Relaxed point defects in YRh4Ge6 (I-42m)

Each is one defect in a periodic cell, named by the atoms that it adds and removes. Nearby atoms may have rearranged, and its site needn't be the most stable one. Unless it was free, the lattice is the bulk crystal's, which may come from another functional.

One interstitial He atom (Ge30HeRh20Y5), relaxed in r2SCAN with the lattice free:
56
Lattice="0 0 -8.9583 9.8421 3.2807 13.4374 3.2807 -9.842 13.4374" pbc="T T T"
Rh 1.196 -1.224 -3.705
He 3.283 -0.006 -2.24
Ge 2.157 -2.235 -1.755
Rh 2.077 -4.512 -0.775
Y 0.009 -0.013 0.016
Ge 3.283 -0.006 0.139
Rh 2.1 -2.098 0.786
Ge 2.164 -4.417 1.746
Ge 4.439 -2.183 1.742
Ge 1.105 -1.162 2.737
Ge 5.46 1.151 2.737
Rh 5.375 -1.189 3.693
Rh 7.775 1.199 3.688
Ge 3.282 -0.005 4.34
Ge 3.279 -6.56 4.482
Y 3.29 -3.279 4.463
Ge 6.563 -3.276 4.482
Rh 5.359 -5.355 5.271
Rh 7.789 -1.211 5.254
Rh 5.369 1.213 5.253
Ge 5.407 -7.67 6.221
Ge 5.512 -1.132 6.235
Ge 7.671 1.11 6.219
Ge 4.398 -4.395 7.218
Ge 8.729 -2.168 7.215
Rh 4.471 -8.665 8.172
Rh 4.501 -2.092 8.185
Rh 8.632 2.07 8.167
Y 6.556 -6.574 8.942
Ge 3.283 -6.578 8.961
Ge 6.567 -3.293 8.961
Y 6.556 0.002 8.975
Ge 9.837 -0.009 8.956
Rh 4.487 -4.498 9.75
Rh 8.642 -2.085 9.741
Ge 4.334 -8.722 10.714
Ge 8.726 -4.401 10.701
Ge 8.735 2.16 10.698
Ge 7.689 -7.619 11.682
Ge 5.448 -5.459 11.698
Ge 7.694 -1.124 11.691
Rh 5.345 -7.761 12.663
Rh 7.768 -5.342 12.662
Ge 9.833 -6.567 13.434
Y 9.844 -3.286 13.437
Ge 9.855 -0.005 13.434
Rh 7.746 -7.755 14.224
Ge 7.682 -5.436 15.184
Ge 10.959 -4.404 16.174
Rh 8.643 -4.488 17.134
Rh 11.045 -2.084 17.134
Ge 9.851 -6.563 17.914
Rh 11.046 -4.487 18.699
Ge 10.962 -2.171 19.66
Ge 11.994 -5.448 20.649
Rh 11.899 -5.362 23.17

One interstitial N atom (Ge36NRh24Y6), relaxed in r2SCAN with the lattice free:
67
Lattice="6.5709 6.5709 -0.0105 6.5466 -6.5466 0 -3.2746 -3.2746 -13.462" pbc="T T T"
Ge 3.241 -6.554 -13.445
Ge 0.014 -3.327 -13.445
Ge 6.586 -3.269 -13.412
Ge 3.298 0.018 -13.412
Y 3.297 3.276 -13.338
Rh 5.34 -5.36 -12.746
Rh 1.208 -1.228 -12.746
Rh 7.737 -1.171 -12.667
Rh 5.397 1.17 -12.667
Ge 1.145 -5.423 -11.71
Ge 5.416 -1.152 -11.709
Ge 1.09 1.069 -11.701
Ge -1.078 -1.099 -11.633
Ge 4.389 -4.414 -10.763
Ge 2.153 -2.179 -10.763
Ge 8.715 -2.139 -10.707
Ge 4.428 2.148 -10.707
Rh 2.084 -4.483 -9.756
Rh 4.464 -2.104 -9.763
Rh 2.085 2.065 -9.788
Rh -2.069 -2.09 -9.731
Ge 3.267 -6.574 -8.971
Ge -0.006 -3.3 -8.971
Ge 6.56 -3.281 -8.991
Ge 3.286 -0.007 -8.991
Y 6.563 -0.005 -9.015
Y 0.013 -0.008 -8.9
Rh 4.466 -4.484 -8.215
Rh 2.084 -2.102 -8.215
Rh 8.638 -2.082 -8.187
Rh 4.485 2.07 -8.187
Ge 2.133 2.112 -7.282
Ge 2.169 -4.398 -7.223
Ge 4.393 -2.174 -7.234
Ge 4.432 4.411 -7.238
Ge 7.663 -1.093 -6.253
Ge 5.474 1.096 -6.253
Ge 5.382 -5.434 -6.236
Ge 1.133 -1.185 -6.236
Rh 1.151 1.13 -5.366
Rh -1.187 -1.208 -5.26
Rh 5.346 -1.221 -5.284
Rh 7.8 1.233 -5.28
Y 3.236 3.215 -4.651
Y 3.289 -3.279 -4.46
Ge 6.555 -3.282 -4.52
Ge 3.286 -0.012 -4.52
Ge 9.853 -0.001 -4.488
Ge 6.567 3.286 -4.488
Rh 5.367 -5.344 -3.703
Rh 1.224 -1.2 -3.703
Rh 7.737 -1.159 -3.738
Rh 5.408 1.17 -3.738
Ge 5.418 -1.15 -2.763
Ge 7.697 1.13 -2.755
Ge 1.152 1.131 -2.711
Ge 5.485 5.464 -2.712
N 2.618 2.597 -2.544
Ge 8.839 -2.148 -1.862
Ge 4.419 2.272 -1.862
Ge 4.372 -4.423 -1.739
Ge 2.144 -2.195 -1.739
Rh 4.472 -2.096 -0.775
Rh 8.625 2.057 -0.771
Rh 4.527 4.506 -0.749
Rh 1.949 1.928 -0.544
Y 6.558 -0.01 -0.084

One interstitial B atom (BGe36Rh24Y6), relaxed in r2SCAN with the lattice free:
67
Lattice="6.6008 6.6004 0.0389 6.5462 -6.5457 -0.0308 3.2921 3.2279 -13.377" pbc="T T T"
Y 9.861 3.297 -13.366
Ge 13.219 3.29 -13.265
Ge 9.892 6.553 -13.335
Rh 7.798 -1.202 -12.674
Rh 5.371 1.177 -12.638
Rh 7.774 5.361 -12.558
Rh 11.974 1.234 -12.53
Ge 11.93 -1.123 -11.777
Ge 7.701 1.082 -11.662
Ge 12.089 5.467 -11.617
Ge 7.772 7.71 -11.636
Ge 8.735 -2.142 -10.706
Ge 4.433 2.13 -10.684
Ge 8.766 4.385 -10.65
Ge 10.964 2.187 -10.644
Rh 11.046 -2.091 -9.77
Rh 8.653 2.056 -9.71
Rh 11.096 4.501 -9.682
Rh 8.722 8.676 -9.683
Y 6.594 6.549 -9.025
Y 6.58 -0.016 -8.91
Ge 9.874 -0.011 -8.929
Ge 6.587 3.277 -8.945
Ge 13.169 3.285 -8.919
Ge 9.882 6.569 -8.91
Rh 8.642 -2.087 -8.17
Rh 4.505 2.048 -8.165
Rh 8.693 4.463 -8.151
Rh 11.073 2.085 -8.137
Ge 8.747 2.141 -7.198
Ge 2.195 2.151 -7.181
Ge 4.402 4.34 -7.178
Ge 11.02 4.402 -7.168
Ge 7.676 -1.174 -6.18
Ge 5.458 1.073 -6.211
Ge 12.073 1.093 -6.226
Ge 7.681 5.444 -6.244
Rh 7.785 1.177 -5.255
Rh 5.377 5.302 -5.253
Rh 5.368 -1.247 -5.235
Rh 7.82 7.744 -5.242
Ge 3.297 -0.029 -4.534
Ge 9.853 -0.04 -4.517
Ge 6.591 3.259 -4.507
Y 9.873 3.264 -4.507
Ge 6.54 -3.365 -4.299
Y 3.275 3.223 -4.306
Rh 11.886 1.126 -3.713
Rh 5.402 1.196 -3.696
Rh 7.814 5.315 -3.732
Rh 7.787 -1.148 -3.628
Ge 1.102 1.035 -2.807
Ge 5.365 -1.089 -2.744
Ge 7.725 1.189 -2.725
Ge 5.523 5.395 -2.741
B 7.457 -3.169 -2.407
Ge 10.968 2.185 -1.756
Ge 4.521 2.17 -1.703
Ge 8.767 4.427 -1.745
Ge 8.875 -1.81 -1.626
Rh 2.141 2.105 -0.981
Rh 4.436 -2.021 -0.786
Rh 4.593 4.51 -0.783
Rh 8.668 2.131 -0.744
Ge 6.638 -3.127 -0.264
Y 6.561 -6.516 -0.066
Ge 3.277 0.071 -0.025

One interstitial Ni atom (Ge36NiRh24Y6), relaxed in r2SCAN with the lattice free:
67
Lattice="6.5523 6.5523 0 6.5533 -6.5533 0 -3.2761 -3.2761 -13.4615" pbc="T T T"
Ge 3.279 0.003 -13.459
Ge 6.555 -3.273 -13.421
Ge 3.279 -6.55 -13.331
Rh 1.215 -1.21 -12.678
Rh 5.342 1.216 -12.678
Rh 5.354 -5.339 -12.64
Rh 7.756 -1.208 -12.64
Ge 1.114 -5.427 -11.718
Ge -1.109 -1.118 -11.718
Ge 5.424 -1.102 -11.718
Ge 1.133 1.109 -11.718
Ge 4.384 -4.374 -10.718
Ge 2.168 -2.171 -10.736
Ge 8.726 -2.173 -10.718
Ge 4.389 2.178 -10.736
Rh 2.073 -4.477 -9.755
Rh -2.068 -2.069 -9.755
Rh 4.471 -2.071 -9.76
Rh 2.086 2.077 -9.76
Ge 3.279 -6.55 -8.982
Y 6.557 -6.539 -8.977
Ge 0.002 -3.273 -8.979
Ge 6.555 -3.273 -8.971
Ge 3.279 0.003 -8.982
Y 6.554 -0.007 -8.977
Rh 4.477 -4.474 -8.192
Rh 2.072 -2.076 -8.205
Rh 8.633 -2.073 -8.192
Rh 4.485 2.083 -8.205
Ge 2.172 -4.383 -7.222
Ge 4.376 -2.165 -7.236
Ge 10.938 -2.164 -7.222
Ge 2.181 2.172 -7.236
Ge 5.43 -5.436 -6.234
Ge 1.107 -1.128 -6.242
Ge 7.68 -1.111 -6.234
Ge 5.45 1.134 -6.242
Rh -1.209 -1.209 -5.278
Rh 5.344 -1.197 -5.316
Rh 1.213 1.203 -5.316
Rh 7.766 1.216 -5.278
Ge 6.555 -3.273 -4.626
Ge 3.279 0.003 -4.536
Ge 9.831 0.003 -4.476
Ge 6.555 3.279 -4.498
Y 3.279 -3.28 -4.436
Y 9.832 -3.267 -4.436
Rh 5.352 -5.377 -3.695
Rh 1.181 -1.18 -3.699
Rh 7.758 -1.17 -3.695
Rh 5.376 1.187 -3.699
Ge 5.383 -1.152 -2.791
Ge 1.174 1.159 -2.791
Ge 7.693 1.147 -2.749
Ge 5.416 5.412 -2.749
Ni 6.555 -3.273 -2.248
Ge 4.435 -4.445 -1.702
Ge 2.135 -2.134 -1.747
Ge 8.675 -2.102 -1.702
Ge 4.422 2.14 -1.747
Rh 4.452 -2.069 -0.798
Rh 2.105 2.075 -0.798
Rh 8.648 2.103 -0.798
Rh 4.461 4.456 -0.798
Y 0.006 0.003 -0.058
Y 6.551 0.004 -0.058
Ge 3.279 0.003 -0.018

One interstitial F atom (FGe36Rh24Y6), relaxed in r2SCAN with the lattice free:
67
Lattice="6.5658 6.5658 0 6.5133 -6.5133 0 -3.283 -3.2828 -13.5614" pbc="T T T"
Rh 5.401 -5.427 -12.762
Y 3.27 -3.296 -12.802
Rh 1.138 -1.164 -12.763
Rh 7.779 -1.238 -12.807
Rh 5.327 1.214 -12.807
Ge 1.088 -5.477 -11.846
Ge -1.143 -1.195 -11.78
Ge 5.452 -1.113 -11.846
Ge 1.17 1.118 -11.78
Ge 8.729 -2.189 -10.828
Ge 4.376 2.165 -10.828
Ge 4.575 -4.6 -10.61
Ge 1.965 -1.99 -10.611
Rh 2.099 -4.466 -9.979
Rh 4.441 -2.124 -9.979
Rh -2.053 -2.105 -9.795
Rh 2.079 2.028 -9.795
Y 6.552 -0.012 -9.154
Ge 3.244 -6.501 -9.044
Ge 0.064 -3.321 -9.045
Ge 6.476 -3.269 -9.044
Ge 3.295 -0.089 -9.045
Y 0.013 -0.038 -8.921
Rh 8.625 -2.085 -8.306
Rh 4.48 2.06 -8.306
Rh 4.444 -4.47 -8.092
Rh 2.094 -2.12 -8.093
Ge 2.061 -4.503 -7.371
Ge 4.477 -2.086 -7.371
Ge 2.169 2.118 -7.292
Ge 4.422 4.371 -7.292
Ge 7.673 -1.133 -6.352
Ge 5.432 1.109 -6.352
Ge 5.427 -5.452 -6.227
Ge 1.112 -1.138 -6.228
Rh 5.382 -1.183 -5.357
Rh 7.724 1.159 -5.357
Rh -1.207 -1.258 -5.297
Rh 1.232 1.181 -5.297
Y 3.27 -3.295 -4.797
Y 3.296 3.244 -4.577
Ge 6.524 -3.27 -4.537
Ge 3.295 -0.041 -4.537
Ge 9.81 0.016 -4.537
Ge 6.581 3.245 -4.537
Rh 7.748 -1.208 -3.797
Rh 5.357 1.183 -3.797
Rh 5.335 -5.361 -3.73
Rh 1.204 -1.229 -3.73
Ge 5.423 -1.142 -2.751
Ge 1.144 1.092 -2.771
Ge 7.682 1.117 -2.751
Ge 5.448 5.397 -2.771
Ge 4.374 -4.399 -1.798
Ge 2.166 -2.191 -1.798
Ge 8.709 -2.168 -1.795
Ge 4.397 2.144 -1.795
F 6.555 -0.015 -1.282
Rh 4.423 -2.142 -0.797
Rh 2.087 2.035 -0.788
Rh 8.683 2.118 -0.797
Rh 4.505 4.453 -0.788
Y 0.013 -0.039 -0.086
Ge 6.541 -3.248 -0.018
Ge 3.317 -0.024 -0.018
Ge 9.788 -0.001 -0.018
Ge 6.564 3.223 -0.018
